Relaxed structures from a DFT study of an adlayer of CH on Si-terminated C54-TiSi2(111)

They can include metastable forms and reference structures, such as a clean host or a free molecule. Learned potentials proposed many of the starting structures, and made any amorphous part.

A slab (CHSi48Ti24), relaxed in rev-vdW-DF2 with the first 30 atoms held:
74
Lattice="11.8869 0 0 -3.2621 11.4608 0 0 0 22.5" pbc="T T F"
Si 0.07 2.651 6
Si 6.014 2.651 6
Si 2.945 6.471 6
Si 8.889 6.471 6
Si -0.123 10.292 6
Si 5.82 10.292 6
Si 3.042 1.896 6.934
Si 8.986 1.896 6.934
Si -0.026 5.716 6.934
Si 5.917 5.716 6.934
Si 2.849 9.536 6.934
Si 8.792 9.536 6.934
Ti 5.072 0.384 7.256
Ti 11.016 0.384 7.256
Ti 2.004 4.204 7.256
Ti 7.947 4.204 7.256
Ti -1.065 8.024 7.256
Ti 4.879 8.024 7.256
Ti -0.968 3.448 8.19
Ti 4.975 3.448 8.19
Ti 1.907 7.269 8.19
Ti 7.85 7.269 8.19
Ti -1.162 11.089 8.19
Ti 4.782 11.089 8.19
Si 1.062 1.936 8.512
Si 7.005 1.936 8.512
Si 3.937 5.757 8.512
Si 9.88 5.757 8.512
Si 0.868 9.577 8.512
Si 6.812 9.577 8.512
Si 3.993 1.216 9.449
Si -2.128 8.843 9.449
Si 3.799 8.852 9.446
Si 9.937 1.195 9.461
Si 0.932 5.024 9.455
Si 6.872 5.034 9.458
Si 8.862 3.445 9.728
Si 2.925 3.453 9.731
Si -0.146 7.266 9.724
Si 5.79 7.279 9.736
Si 2.716 11.097 9.708
Si 8.659 11.075 9.716
Si -0.048 2.696 10.534
Si 5.886 2.708 10.537
Si 2.826 6.518 10.531
Si 8.786 6.513 10.543
Si -0.248 10.345 10.538
Si 5.658 10.329 10.654
Ti 1.99 1.177 11.116
Ti 7.922 1.194 11.102
Ti -1.067 4.991 11.124
Ti 4.875 5.005 11.143
Ti 1.781 8.816 11.077
Ti 7.769 8.813 11.09
Ti 4.935 0.434 11.876
Ti 10.91 0.431 11.892
Ti 1.855 4.251 11.897
Ti 7.813 4.255 11.903
Ti -1.194 8.075 11.889
Ti 4.753 8.099 11.953
Si 6.725 6.568 12.225
Si -2.291 10.368 12.245
Si 3.82 2.736 12.252
Si 9.755 2.718 12.252
Si 0.757 6.562 12.261
Si 3.607 10.399 12.356
Si 0.207 2.588 12.894
Si 6.163 2.579 12.891
Si 3.087 6.392 12.879
Si 9.046 6.405 12.906
Si 0.057 10.203 12.89
Si 6.229 10.25 13.066
C 4.668 9.465 13.603
H 4.371 9.322 14.645

A slab (CHSi48Ti24), relaxed in rev-vdW-DF2 with the first 30 atoms held:
74
Lattice="11.8869 0 0 -3.2621 11.4608 0 0 0 22.5" pbc="T T F"
Si 0.07 2.651 6
Si 6.014 2.651 6
Si 2.945 6.471 6
Si 8.889 6.471 6
Si -0.123 10.292 6
Si 5.82 10.292 6
Si 3.042 1.896 6.934
Si 8.986 1.896 6.934
Si -0.026 5.716 6.934
Si 5.917 5.716 6.934
Si 2.849 9.536 6.934
Si 8.792 9.536 6.934
Ti 5.072 0.384 7.256
Ti 11.016 0.384 7.256
Ti 2.004 4.204 7.256
Ti 7.947 4.204 7.256
Ti -1.065 8.024 7.256
Ti 4.879 8.024 7.256
Ti -0.968 3.448 8.19
Ti 4.975 3.448 8.19
Ti 1.907 7.269 8.19
Ti 7.85 7.269 8.19
Ti -1.162 11.089 8.19
Ti 4.782 11.089 8.19
Si 1.062 1.936 8.512
Si 7.005 1.936 8.512
Si 3.937 5.757 8.512
Si 9.88 5.757 8.512
Si 0.868 9.577 8.512
Si 6.812 9.577 8.512
Si 3.99 1.203 9.45
Si 6.865 5.051 9.45
Si 9.954 1.214 9.467
Si 0.925 5.039 9.454
Si -2.145 8.849 9.454
Si 3.8 8.853 9.452
Si 8.844 3.435 9.723
Si 2.918 3.467 9.715
Si -0.144 7.294 9.728
Si 5.791 7.29 9.736
Si 2.723 11.099 9.729
Si 8.683 11.088 9.735
Si 0.015 2.732 10.515
Si 2.818 6.532 10.537
Si 8.774 6.535 10.526
Si -0.251 10.337 10.546
Si 5.697 10.334 10.539
Si 5.887 2.721 10.588
Ti 1.983 1.174 11.129
Ti -1.087 5.006 11.135
Ti 4.862 5.028 11.123
Ti 1.802 8.836 11.126
Ti 7.739 8.83 11.14
Ti 7.944 1.184 11.165
Ti 4.9 0.43 11.895
Ti 10.912 0.447 11.886
Ti 1.866 4.276 11.888
Ti 7.809 4.305 11.894
Ti -1.205 8.087 11.893
Ti 4.724 8.102 11.897
Si 3.84 2.77 12.169
Si 9.774 2.757 12.181
Si 0.739 6.575 12.258
Si 6.657 6.575 12.285
Si -2.318 10.374 12.274
Si 3.61 10.395 12.272
Si 6.259 2.356 12.918
Si 0.202 2.61 12.895
Si 3.074 6.437 12.895
Si 8.992 6.465 12.887
Si 0.016 10.222 12.912
Si 5.941 10.299 12.895
C 8.112 2.533 13.119
H 8.385 2.184 14.127

A slab (C3H3Si48Ti24), relaxed in rev-vdW-DF2 with the first 30 atoms held:
78
Lattice="11.8869 0 0 -3.2621 11.4608 0 0 0 22.5" pbc="T T F"
Si 0.07 2.651 6
Si 6.014 2.651 6
Si 2.945 6.471 6
Si 8.889 6.471 6
Si -0.123 10.292 6
Si 5.82 10.292 6
Si 3.042 1.896 6.934
Si 8.986 1.896 6.934
Si -0.026 5.716 6.934
Si 5.917 5.716 6.934
Si 2.849 9.536 6.934
Si 8.792 9.536 6.934
Ti 5.072 0.384 7.256
Ti 11.016 0.384 7.256
Ti 2.004 4.204 7.256
Ti 7.947 4.204 7.256
Ti -1.065 8.024 7.256
Ti 4.879 8.024 7.256
Ti -0.968 3.448 8.19
Ti 4.975 3.448 8.19
Ti 1.907 7.269 8.19
Ti 7.85 7.269 8.19
Ti -1.162 11.089 8.19
Ti 4.782 11.089 8.19
Si 1.062 1.936 8.512
Si 7.005 1.936 8.512
Si 3.937 5.757 8.512
Si 9.88 5.757 8.512
Si 0.868 9.577 8.512
Si 6.812 9.577 8.512
Si 4.015 1.203 9.449
Si 9.955 1.202 9.45
Si 0.931 5.032 9.447
Si 3.821 8.834 9.449
Si 6.896 5.015 9.453
Si -2.136 8.848 9.452
Si 8.865 3.428 9.715
Si 5.807 7.247 9.744
Si -0.135 7.277 9.738
Si 2.739 11.077 9.737
Si 8.68 11.087 9.745
Si 2.946 3.453 9.757
Si 8.731 6.513 10.526
Si 5.683 10.3 10.536
Si 5.906 2.68 10.553
Si -0.079 2.751 10.609
Si 2.846 6.531 10.648
Si -0.234 10.399 10.642
Ti 1.957 1.22 11.085
Ti 7.956 1.154 11.102
Ti -1.114 5.054 11.063
Ti 1.787 8.821 11.068
Ti 7.74 8.823 11.131
Ti 4.898 4.946 11.173
Ti 4.968 0.437 11.909
Ti 10.873 0.402 11.915
Ti 1.841 4.226 11.916
Ti 7.857 4.232 11.886
Ti 4.738 8.044 11.896
Ti -1.19 8.071 11.916
Si 3.813 2.664 12.25
Si 9.887 2.736 12.238
Si 0.838 6.51 12.214
Si -2.199 10.363 12.228
Si 6.689 6.526 12.293
Si 3.595 10.317 12.275
Si 6.296 2.49 12.892
Si 9.039 6.413 12.876
Si 5.942 10.215 12.896
Si 0.393 2.383 13.008
Si 0.339 10.002 13.027
C 0.893 0.563 13.069
C 3.741 4.331 13.116
Si 3.351 6.161 13.051
C 0.745 8.174 13.054
H 1.314 0.455 14.084
H 4.116 4.175 14.141
H 1.156 8.024 14.067

A slab (C3H3Si48Ti24), relaxed in rev-vdW-DF2 with the first 30 atoms held:
78
Lattice="11.8869 0 0 -3.2621 11.4608 0 0 0 22.5" pbc="T T F"
Si 0.07 2.651 6
Si 6.014 2.651 6
Si 2.945 6.471 6
Si 8.889 6.471 6
Si -0.123 10.292 6
Si 5.82 10.292 6
Si 3.042 1.896 6.934
Si 8.986 1.896 6.934
Si -0.026 5.716 6.934
Si 5.917 5.716 6.934
Si 2.849 9.536 6.934
Si 8.792 9.536 6.934
Ti 5.072 0.384 7.256
Ti 11.016 0.384 7.256
Ti 2.004 4.204 7.256
Ti 7.947 4.204 7.256
Ti -1.065 8.024 7.256
Ti 4.879 8.024 7.256
Ti -0.968 3.448 8.19
Ti 4.975 3.448 8.19
Ti 1.907 7.269 8.19
Ti 7.85 7.269 8.19
Ti -1.162 11.089 8.19
Ti 4.782 11.089 8.19
Si 1.062 1.936 8.512
Si 7.005 1.936 8.512
Si 3.937 5.757 8.512
Si 9.88 5.757 8.512
Si 0.868 9.577 8.512
Si 6.812 9.577 8.512
Si -2.127 8.839 9.44
Si 3.818 8.838 9.446
Si 4.031 1.205 9.451
Si 9.969 1.211 9.451
Si 0.941 5.015 9.455
Si 6.871 5.028 9.455
Si 2.936 3.432 9.738
Si -0.142 7.256 9.731
Si 5.787 7.261 9.704
Si 2.742 11.077 9.742
Si 8.69 11.085 9.741
Si 8.885 3.454 9.763
Si 2.799 6.5 10.522
Si 5.877 2.727 10.63
Si 8.775 6.564 10.62
Si -0.254 10.309 10.557
Si 5.677 10.352 10.554
Si -0.022 2.729 10.656
Ti 7.714 8.842 11.013
Ti -1.098 5.013 11.101
Ti 4.833 5.033 11.071
Ti 1.804 8.795 11.091
Ti 2.029 1.141 11.161
Ti 7.945 1.184 11.162
Ti 4.932 0.392 11.911
Ti 10.88 0.426 11.913
Ti 1.913 4.224 11.902
Ti 7.794 4.205 11.931
Ti -1.19 8.059 11.9
Ti 4.811 8.069 11.9
Si 9.865 2.708 12.247
Si 6.836 6.543 12.208
Si -2.315 10.298 12.225
Si 3.671 10.324 12.224
Si 3.944 2.733 12.276
Si 0.75 6.504 12.264
Si 3.108 6.431 12.868
Si 0.156 10.083 12.905
Si 6.15 10.089 12.895
Si 6.332 2.361 13.039
Si 9.243 6.191 13.017
C 0.884 0.507 13.099
C 6.79 0.529 13.101
Si 0.509 2.343 13.05
C 9.725 4.368 13.083
H 1.258 0.337 14.122
H 7.193 0.396 14.118
H 10.135 4.248 14.101

A slab (C3H3Si48Ti24), relaxed in rev-vdW-DF2 with the first 30 atoms held:
78
Lattice="11.8869 0 0 -3.2621 11.4608 0 0 0 22.5" pbc="T T F"
Si 0.07 2.651 6
Si 6.014 2.651 6
Si 2.945 6.471 6
Si 8.889 6.471 6
Si -0.123 10.292 6
Si 5.82 10.292 6
Si 3.042 1.896 6.934
Si 8.986 1.896 6.934
Si -0.026 5.716 6.934
Si 5.917 5.716 6.934
Si 2.849 9.536 6.934
Si 8.792 9.536 6.934
Ti 5.072 0.384 7.256
Ti 11.016 0.384 7.256
Ti 2.004 4.204 7.256
Ti 7.947 4.204 7.256
Ti -1.065 8.024 7.256
Ti 4.879 8.024 7.256
Ti -0.968 3.448 8.19
Ti 4.975 3.448 8.19
Ti 1.907 7.269 8.19
Ti 7.85 7.269 8.19
Ti -1.162 11.089 8.19
Ti 4.782 11.089 8.19
Si 1.062 1.936 8.512
Si 7.005 1.936 8.512
Si 3.937 5.757 8.512
Si 9.88 5.757 8.512
Si 0.868 9.577 8.512
Si 6.812 9.577 8.512
Si 9.946 1.226 9.446
Si 0.94 5.022 9.449
Si -2.149 8.839 9.445
Si 4.017 1.211 9.452
Si 6.868 5.028 9.452
Si 3.827 8.841 9.457
Si 2.932 3.452 9.748
Si 8.877 3.481 9.742
Si -0.139 7.277 9.741
Si 5.8 7.254 9.714
Si 2.705 11.054 9.707
Si 8.687 11.109 9.739
Si 5.883 2.699 10.528
Si 2.816 6.479 10.534
Si 5.748 10.394 10.494
Si 8.758 6.574 10.62
Si -0.24 10.326 10.628
Si -0.033 2.744 10.653
Ti 7.677 8.848 11.05
Ti 2.01 1.158 11.141
Ti 7.923 1.202 11.124
Ti -1.092 5.037 11.096
Ti 4.871 5.008 11.145
Ti 1.841 8.783 11.133
Ti 4.96 0.445 11.89
Ti 10.853 0.454 11.899
Ti 1.86 4.244 11.902
Ti 7.81 4.236 11.918
Ti 4.82 8.049 11.877
Ti -1.222 8.075 11.906
Si 3.692 10.379 12.129
Si 9.871 2.73 12.227
Si 6.846 6.557 12.246
Si -2.357 10.323 12.17
Si 3.787 2.716 12.316
Si 0.725 6.527 12.295
Si 6.135 2.592 12.889
Si 3.075 6.462 12.882
Si 5.99 10.203 12.885
Si 9.245 6.214 13.019
Si 0.237 9.905 12.953
C 0.894 0.502 13.072
Si 0.501 2.339 13.054
C 9.721 4.39 13.068
C 2.078 10.084 13.087
H 1.26 0.31 14.095
H 10.15 4.262 14.076
H 2.386 9.748 14.089

A slab (C3H3Si48Ti24), relaxed in rev-vdW-DF2 with the first 30 atoms held:
78
Lattice="11.8869 0 0 -3.2621 11.4608 0 0 0 22.5" pbc="T T F"
Si 0.07 2.651 6
Si 6.014 2.651 6
Si 2.945 6.471 6
Si 8.889 6.471 6
Si -0.123 10.292 6
Si 5.82 10.292 6
Si 3.042 1.896 6.934
Si 8.986 1.896 6.934
Si -0.026 5.716 6.934
Si 5.917 5.716 6.934
Si 2.849 9.536 6.934
Si 8.792 9.536 6.934
Ti 5.072 0.384 7.256
Ti 11.016 0.384 7.256
Ti 2.004 4.204 7.256
Ti 7.947 4.204 7.256
Ti -1.065 8.024 7.256
Ti 4.879 8.024 7.256
Ti -0.968 3.448 8.19
Ti 4.975 3.448 8.19
Ti 1.907 7.269 8.19
Ti 7.85 7.269 8.19
Ti -1.162 11.089 8.19
Ti 4.782 11.089 8.19
Si 1.062 1.936 8.512
Si 7.005 1.936 8.512
Si 3.937 5.757 8.512
Si 9.88 5.757 8.512
Si 0.868 9.577 8.512
Si 6.812 9.577 8.512
Si 9.935 1.213 9.441
Si 6.878 5.029 9.449
Si -2.132 8.844 9.44
Si 4.006 1.18 9.452
Si 0.954 5.022 9.45
Si 3.817 8.838 9.453
Si 2.917 3.418 9.713
Si 8.882 3.459 9.742
Si 5.808 7.271 9.741
Si 2.714 11.059 9.704
Si 8.665 11.093 9.706
Si -0.137 7.263 9.758
Si 5.861 2.698 10.518
Si 2.818 6.49 10.543
Si -0.052 2.685 10.554
Si 8.799 6.548 10.643
Si -0.284 10.301 10.643
Si 5.693 10.398 10.614
Ti 7.882 1.216 11.047
Ti 7.708 8.834 11.04
Ti 1.995 1.159 11.061
Ti 4.868 4.997 11.124
Ti 1.832 8.807 11.108
Ti -1.039 4.949 11.168
Ti 5.006 0.398 11.886
Ti 10.898 0.429 11.88
Ti 1.879 4.227 11.882
Ti 7.792 4.243 11.911
Ti 4.747 8.048 11.916
Ti -1.19 8.062 11.971
Si 3.806 2.671 12.248
Si 9.768 2.664 12.222
Si 6.807 6.539 12.205
Si 3.788 10.378 12.239
Si 0.772 6.53 12.277
Si -2.355 10.374 12.351
Si 0.367 2.448 12.893
Si 6.15 2.577 12.873
Si 3.104 6.369 12.904
Si 9.288 6.147 13.049
C 6.697 8.203 13.043
Si 6.213 10.021 12.992
Si 0.277 10.219 13.04
C 9.676 4.317 13.101
C -1.299 9.471 13.599
H 10.068 4.168 14.121
H 7.105 8.079 14.061
H -1.568 9.305 14.645

A slab (C6H6Si48Ti24), relaxed in rev-vdW-DF2 with the first 30 atoms held:
84
Lattice="11.8869 0 0 -3.2621 11.4608 0 0 0 22.5" pbc="T T F"
Si 0.07 2.651 6
Si 6.014 2.651 6
Si 2.945 6.471 6
Si 8.889 6.471 6
Si -0.123 10.292 6
Si 5.82 10.292 6
Si 3.042 1.896 6.934
Si 8.986 1.896 6.934
Si -0.026 5.716 6.934
Si 5.917 5.716 6.934
Si 2.849 9.536 6.934
Si 8.792 9.536 6.934
Ti 5.072 0.384 7.256
Ti 11.016 0.384 7.256
Ti 2.004 4.204 7.256
Ti 7.947 4.204 7.256
Ti -1.065 8.024 7.256
Ti 4.879 8.024 7.256
Ti -0.968 3.448 8.19
Ti 4.975 3.448 8.19
Ti 1.907 7.269 8.19
Ti 7.85 7.269 8.19
Ti -1.162 11.089 8.19
Ti 4.782 11.089 8.19
Si 1.062 1.936 8.512
Si 7.005 1.936 8.512
Si 3.937 5.757 8.512
Si 9.88 5.757 8.512
Si 0.868 9.577 8.512
Si 6.812 9.577 8.512
Si 4.026 1.194 9.445
Si 9.97 1.194 9.445
Si 0.958 5.014 9.445
Si 6.901 5.014 9.445
Si -2.111 8.834 9.445
Si 3.833 8.834 9.445
Si 2.948 3.429 9.746
Si 8.892 3.429 9.746
Si -0.12 7.249 9.746
Si 5.823 7.25 9.746
Si 2.755 11.07 9.746
Si 8.698 11.07 9.746
Si -0.065 2.708 10.638
Si 5.878 2.709 10.638
Si 2.81 6.529 10.638
Si 8.753 6.529 10.638
Si -0.259 10.349 10.638
Si 5.685 10.349 10.638
Ti 1.981 1.184 11.076
Ti 7.924 1.184 11.076
Ti -1.088 5.004 11.076
Ti 4.855 5.004 11.076
Ti 1.787 8.825 11.076
Ti 7.731 8.825 11.076
Ti 4.96 0.371 11.91
Ti 10.904 0.371 11.909
Ti 1.892 4.191 11.91
Ti 7.835 4.192 11.91
Ti -1.177 8.012 11.909
Ti 4.766 8.012 11.909
Si 3.915 2.647 12.234
Si 9.859 2.647 12.235
Si 0.847 6.468 12.234
Si 6.79 6.468 12.235
Si -2.221 10.288 12.234
Si 3.722 10.288 12.235
Si 0.512 2.316 13.034
Si 6.455 2.316 13.034
Si 3.386 6.136 13.034
Si 9.33 6.136 13.034
Si 0.318 9.956 13.034
Si 6.262 9.956 13.034
C 0.943 0.496 13.066
C 6.887 0.496 13.066
C 3.818 4.317 13.065
C 9.762 4.316 13.066
C 0.75 8.137 13.065
C 6.694 8.137 13.066
H 1.364 0.363 14.078
H 7.308 0.363 14.078
H 4.24 4.184 14.077
H 10.183 4.183 14.078
H 1.171 8.004 14.077
H 7.115 8.004 14.078

A slab (C6H6Si48Ti24), relaxed in rev-vdW-DF2 with the first 30 atoms held:
84
Lattice="11.8869 0 0 -3.2621 11.4608 0 0 0 22.5" pbc="T T F"
Si 0.07 2.651 6
Si 6.014 2.651 6
Si 2.945 6.471 6
Si 8.889 6.471 6
Si -0.123 10.292 6
Si 5.82 10.292 6
Si 3.042 1.896 6.934
Si 8.986 1.896 6.934
Si -0.026 5.716 6.934
Si 5.917 5.716 6.934
Si 2.849 9.536 6.934
Si 8.792 9.536 6.934
Ti 5.072 0.384 7.256
Ti 11.016 0.384 7.256
Ti 2.004 4.204 7.256
Ti 7.947 4.204 7.256
Ti -1.065 8.024 7.256
Ti 4.879 8.024 7.256
Ti -0.968 3.448 8.19
Ti 4.975 3.448 8.19
Ti 1.907 7.269 8.19
Ti 7.85 7.269 8.19
Ti -1.162 11.089 8.19
Ti 4.782 11.089 8.19
Si 1.062 1.936 8.512
Si 7.005 1.936 8.512
Si 3.937 5.757 8.512
Si 9.88 5.757 8.512
Si 0.868 9.577 8.512
Si 6.812 9.577 8.512
Si 9.954 1.204 9.435
Si 0.95 5.02 9.444
Si 6.89 5.018 9.439
Si -2.135 8.834 9.422
Si 3.827 8.837 9.44
Si 4.03 1.19 9.456
Si 8.888 3.442 9.741
Si -0.138 7.249 9.714
Si 5.818 7.257 9.74
Si 2.743 11.073 9.731
Si 8.684 11.09 9.728
Si 2.953 3.434 9.75
Si -0.054 2.699 10.614
Si 5.877 2.73 10.639
Si 2.817 6.538 10.612
Si 8.779 6.548 10.642
Si -0.305 10.312 10.632
Si 5.685 10.361 10.628
Ti 1.788 8.83 11.034
Ti 7.709 8.824 11.037
Ti 2.004 1.165 11.139
Ti 7.912 1.192 11.061
Ti -1.082 4.987 11.072
Ti 4.853 5.022 11.095
Ti 4.988 0.395 11.906
Ti 10.905 0.379 11.909
Ti 1.893 4.187 11.909
Ti 7.818 4.203 11.902
Ti 4.758 8.023 11.905
Ti -1.126 8.004 11.955
Si 9.83 2.644 12.202
Si 0.904 6.492 12.207
Si 6.804 6.496 12.214
Si 3.75 10.3 12.217
Si 3.937 2.673 12.258
Si -2.276 10.31 12.335
Si 6.461 2.323 13.026
Si 0.436 2.384 13.012
Si 9.329 6.108 13.02
Si 3.309 6.184 13.024
Si 0.399 10.028 13.011
Si 6.267 9.963 13.023
C 6.908 0.507 13.052
C 0.908 0.577 13.063
C 9.753 4.297 13.058
C 3.783 4.354 13.078
C 6.719 8.156 13.054
C -1.213 9.327 13.572
H 7.319 0.367 14.067
H 1.344 0.468 14.069
H 10.169 4.149 14.07
H 4.211 4.249 14.09
H 7.133 8.019 14.069
H -1.512 9.27 14.623

A slab (C7H7Si48Ti24), relaxed in rev-vdW-DF2 with the first 30 atoms held:
86
Lattice="11.8869 0 0 -3.2621 11.4608 0 0 0 22.5" pbc="T T F"
Si 0.07 2.651 6
Si 6.014 2.651 6
Si 2.945 6.471 6
Si 8.889 6.471 6
Si -0.123 10.292 6
Si 5.82 10.292 6
Si 3.042 1.896 6.934
Si 8.986 1.896 6.934
Si -0.026 5.716 6.934
Si 5.917 5.716 6.934
Si 2.849 9.536 6.934
Si 8.792 9.536 6.934
Ti 5.072 0.384 7.256
Ti 11.016 0.384 7.256
Ti 2.004 4.204 7.256
Ti 7.947 4.204 7.256
Ti -1.065 8.024 7.256
Ti 4.879 8.024 7.256
Ti -0.968 3.448 8.19
Ti 4.975 3.448 8.19
Ti 1.907 7.269 8.19
Ti 7.85 7.269 8.19
Ti -1.162 11.089 8.19
Ti 4.782 11.089 8.19
Si 1.062 1.936 8.512
Si 7.005 1.936 8.512
Si 3.937 5.757 8.512
Si 9.88 5.757 8.512
Si 0.868 9.577 8.512
Si 6.812 9.577 8.512
Si 4.002 1.182 9.431
Si 9.985 1.202 9.422
Si 0.944 5.015 9.434
Si -2.133 8.837 9.423
Si 6.883 5.016 9.451
Si 3.818 8.846 9.462
Si 2.943 3.445 9.73
Si 8.881 3.448 9.72
Si -0.14 7.245 9.722
Si 2.75 11.091 9.713
Si 8.69 11.073 9.728
Si 5.798 7.263 9.798
Si -0.041 2.732 10.626
Si 5.843 2.687 10.646
Si 2.808 6.519 10.618
Si 8.721 6.514 10.625
Si 5.69 10.347 10.629
Si -0.218 10.369 10.651
Ti 1.962 1.182 11.042
Ti 7.958 1.244 10.966
Ti -1.106 5.001 11.052
Ti 4.849 4.973 11.103
Ti 1.744 8.767 11.103
Ti 7.74 8.826 11.077
Ti 10.932 0.397 11.894
Ti 1.917 4.171 11.912
Ti 7.844 4.199 11.912
Ti -1.233 7.982 11.871
Ti 5.104 0.144 12.043
Ti 4.626 8.206 11.977
Si 9.914 2.677 12.184
Si 0.786 6.419 12.214
Si 6.727 6.491 12.183
Si -2.209 10.297 12.2
Si 3.946 2.658 12.305
Si 4.324 10.834 12.531
C 2.926 9.643 12.687
C 0.997 0.509 13.04
Si 6.655 2.194 13.025
Si 0.53 2.314 13.033
C 9.779 4.323 13.042
Si 9.288 6.128 13.004
Si 3.321 6.193 13.014
C 3.807 4.39 13.058
C 0.601 8.057 13.074
C 6.598 8.099 13.123
Si 0.155 9.88 13.079
Si 6.487 9.938 13.098
C 4.961 1.632 13.532
H 2.736 9.346 13.731
H 1.396 0.356 14.059
H 10.196 4.2 14.057
H 4.239 4.264 14.064
H 6.954 7.837 14.136
H 1.08 7.945 14.063
H 4.625 1.609 14.575

A slab (C7H7Si48Ti24), relaxed in rev-vdW-DF2 with the first 30 atoms held:
86
Lattice="11.8869 0 0 -3.2621 11.4608 0 0 0 22.5" pbc="T T F"
Si 0.07 2.651 6
Si 6.014 2.651 6
Si 2.945 6.471 6
Si 8.889 6.471 6
Si -0.123 10.292 6
Si 5.82 10.292 6
Si 3.042 1.896 6.934
Si 8.986 1.896 6.934
Si -0.026 5.716 6.934
Si 5.917 5.716 6.934
Si 2.849 9.536 6.934
Si 8.792 9.536 6.934
Ti 5.072 0.384 7.256
Ti 11.016 0.384 7.256
Ti 2.004 4.204 7.256
Ti 7.947 4.204 7.256
Ti -1.065 8.024 7.256
Ti 4.879 8.024 7.256
Ti -0.968 3.448 8.19
Ti 4.975 3.448 8.19
Ti 1.907 7.269 8.19
Ti 7.85 7.269 8.19
Ti -1.162 11.089 8.19
Ti 4.782 11.089 8.19
Si 1.062 1.936 8.512
Si 7.005 1.936 8.512
Si 3.937 5.757 8.512
Si 9.88 5.757 8.512
Si 0.868 9.577 8.512
Si 6.812 9.577 8.512
Si 4.025 1.209 9.438
Si 0.96 5.024 9.44
Si -2.119 8.834 9.443
Si 3.81 8.824 9.436
Si 9.945 1.183 9.454
Si 6.906 5.013 9.458
Si 2.952 3.441 9.742
Si -0.125 7.25 9.743
Si 2.747 11.077 9.733
Si 8.692 11.062 9.722
Si 8.886 3.438 9.766
Si 5.821 7.242 9.75
Si 5.605 10.272 10.547
Si -0.022 2.756 10.62
Si 2.801 6.521 10.642
Si -0.271 10.347 10.62
Si 5.913 2.694 10.663
Si 8.74 6.545 10.652
Ti 1.985 1.194 11.066
Ti -1.083 5.034 11.068
Ti 4.869 5.006 11.083
Ti 1.767 8.818 11.059
Ti 7.717 8.854 11.076
Ti 7.992 1.121 11.255
Ti 4.917 0.388 11.883
Ti 1.897 4.216 11.899
Ti 7.831 4.189 11.946
Ti -1.178 8.031 11.903
Ti 4.714 7.999 11.893
Ti 10.881 0.401 11.955
Si 3.906 2.661 12.227
Si 9.936 2.762 12.171
Si 0.843 6.477 12.24
Si -2.21 10.31 12.215
Si 6.798 6.508 12.271
Si 3.602 10.242 12.255
Si 6.124 9.91 12.863
C 0.993 0.528 13.03
Si 0.554 2.338 13.023
Si 3.383 6.135 13.045
Si 9.334 6.162 13.045
Si 0.308 9.966 13.023
C 6.737 0.446 13.118
Si 6.398 2.302 13.079
C 3.824 4.324 13.067
C 9.794 4.361 13.095
C 0.745 8.149 13.062
C 6.681 8.168 13.12
C 9.584 0.177 13.427
H 1.367 0.376 14.058
H 4.248 4.181 14.076
H 10.231 4.209 14.097
H 1.171 8.022 14.073
H 7.046 0.276 14.161
H 7.052 8.086 14.155
H 9.163 0.546 14.366

A slab (C7H7Si48Ti24), relaxed in rev-vdW-DF2 with the first 30 atoms held:
86
Lattice="11.8869 0 0 -3.2621 11.4608 0 0 0 22.5" pbc="T T F"
Si 0.07 2.651 6
Si 6.014 2.651 6
Si 2.945 6.471 6
Si 8.889 6.471 6
Si -0.123 10.292 6
Si 5.82 10.292 6
Si 3.042 1.896 6.934
Si 8.986 1.896 6.934
Si -0.026 5.716 6.934
Si 5.917 5.716 6.934
Si 2.849 9.536 6.934
Si 8.792 9.536 6.934
Ti 5.072 0.384 7.256
Ti 11.016 0.384 7.256
Ti 2.004 4.204 7.256
Ti 7.947 4.204 7.256
Ti -1.065 8.024 7.256
Ti 4.879 8.024 7.256
Ti -0.968 3.448 8.19
Ti 4.975 3.448 8.19
Ti 1.907 7.269 8.19
Ti 7.85 7.269 8.19
Ti -1.162 11.089 8.19
Ti 4.782 11.089 8.19
Si 1.062 1.936 8.512
Si 7.005 1.936 8.512
Si 3.937 5.757 8.512
Si 9.88 5.757 8.512
Si 0.868 9.577 8.512
Si 6.812 9.577 8.512
Si 9.962 1.201 9.431
Si 6.887 5.008 9.44
Si 3.83 8.823 9.436
Si -2.153 8.855 9.398
Si 4.024 1.195 9.453
Si 0.952 5.017 9.454
Si 8.888 3.434 9.733
Si 5.818 7.25 9.736
Si -0.172 7.26 9.672
Si 2.743 11.065 9.72
Si 8.687 11.106 9.728
Si 2.944 3.437 9.785
Si -0.02 2.728 10.627
Si 5.899 2.705 10.628
Si 8.749 6.533 10.624
Si -0.305 10.312 10.627
Si 5.705 10.36 10.624
Si 2.782 6.533 10.68
Ti -1.11 4.992 11.034
Ti 1.798 8.848 11.005
Ti 7.715 8.817 11.03
Ti 2.005 1.145 11.132
Ti 7.936 1.178 11.052
Ti 4.853 5.001 11.115
Ti 5.003 0.365 11.91
Ti 10.906 0.385 11.908
Ti 7.835 4.188 11.895
Ti -1.225 8.025 11.91
Ti 4.789 8.003 11.907
Ti 1.935 4.247 12.002
Si 3.942 2.62 12.232
Si 9.86 2.658 12.189
Si 6.818 6.475 12.216
Si 0.794 6.616 12.205
Si 3.772 10.276 12.205
Si -2.274 10.326 12.311
C 6.935 0.483 13.035
Si 6.484 2.294 13.022
Si 0.462 2.376 13.028
Si 9.335 6.104 13
C 6.745 8.147 13.045
Si 0.405 9.974 12.995
Si 6.277 9.952 13.018
C 0.916 0.57 13.072
C 3.987 4.271 13.05
C 9.794 4.307 13.05
Si 3.499 6.117 13.15
C 1.695 5.806 13.552
C -1.22 9.305 13.552
H 7.356 0.35 14.047
H 1.349 0.445 14.077
H 4.289 4.114 14.104
H 10.21 4.162 14.063
H 7.171 8.013 14.054
H 1.366 5.565 14.566
H -1.536 9.274 14.599
